Relaxed point defects in NaMn4Ca3Si8HO23 (P1)

Each is one defect in a periodic cell, named by the atoms that it adds and removes. Nearby atoms may have rearranged, and its site needn't be the most stable one. Unless it was free, the lattice is the bulk crystal's, which may come from another functional.

One Si vacancy (Ca6H2Mn8Na2O46Si15), relaxed in r2SCAN+U:
79
Lattice="9.9603 0 0.0002 1.3325 5.4671 -8.8696 -4.1019 -0.4711 17.7397" pbc="T T T"
Mn 0.965 5.292 -7.158
Ca 6.055 4.461 -6.719
O 9.438 4.194 -6.067
O 6.702 5.221 -4.629
O 2.161 2.839 -4.323
Ca 0.36 4.9 -4.028
Mn 5.186 4.204 -3.577
H 8.589 2.703 -3.395
Si 2.425 2.641 -2.664
O 3.986 2.876 -2.36
O 1.482 3.816 -1.952
O 5.893 5.085 -1.751
O 8.1 3.656 -1.691
H 7.47 3.01 -1.257
Si 7.438 5.153 -1.288
Mn 4.619 3.747 -0.498
O 6.213 2.292 -0.276
Na -0.167 2.956 -0.028
O 3.465 0.022 0.15
O 7.617 5.195 0.369
O 1.006 0.986 0.458
O 3.189 2.647 0.562
Si 2.538 1.225 0.849
Si 6.757 1.323 0.878
O 8.301 1.52 1.237
O 5.205 4.768 1.364
Si 1.017 5.098 1.762
Si 6.738 5.05 1.75
O 0.465 3.658 2.072
O 5.807 1.378 2.268
O 2.774 1.049 2.512
Ca 3.848 3.401 2.679
O 7.4 4.06 2.801
Mn -1.045 2.596 3.001
O 0.285 0.855 3.5
Si 1.819 1.107 3.876
Si 6.048 1.17 3.934
O 7.598 1.327 4.311
O 4.612 4.901 4.395
O 2.074 2.645 4.517
O 5.151 2.39 4.647
O -0.425 3.578 4.927
O 2.426 0.146 4.989
Si 1.127 3.799 5.29
Si 5.313 3.888 5.405
O 6.842 4.184 5.822
Mn -1.697 2.272 6.116
O -0.178 0.852 6.506
Ca 3.168 1.536 6.694
O 4.406 3.756 6.791
O 1.389 3.478 6.927
O 6.942 0.955 7.126
Si 0.388 -0.139 7.616
Mn -2.255 4.935 7.607
O 1.936 0.043 8.009
O -1.053 3.249 7.96
Si 0.497 3.494 8.331
Si 4.65 3.59 8.441
O 4.064 2.147 8.764
O 6.219 3.793 8.753
O -0.547 -0.072 8.996
O 3.727 4.748 9.198
Ca -2.423 1.843 9.283
O 1.145 2.531 9.412
Mn 2.59 1.04 9.81
O -1.647 3.313 10.943
O 1.233 -0.149 11.033
O 5.646 1.099 11.305
O -1.241 0.813 11.386
O 3.173 2.071 11.716
Si 4.739 2.289 12.011
Si -1.008 2.352 12.032
O 0.542 2.591 12.431
Mn 1.766 0.81 12.821
Ca -3.055 0.024 13.29
O 5.129 2.055 13.639
O 0.366 -0.213 13.898
O -2.333 0.747 15.387
Na 0.894 0.371 16.089
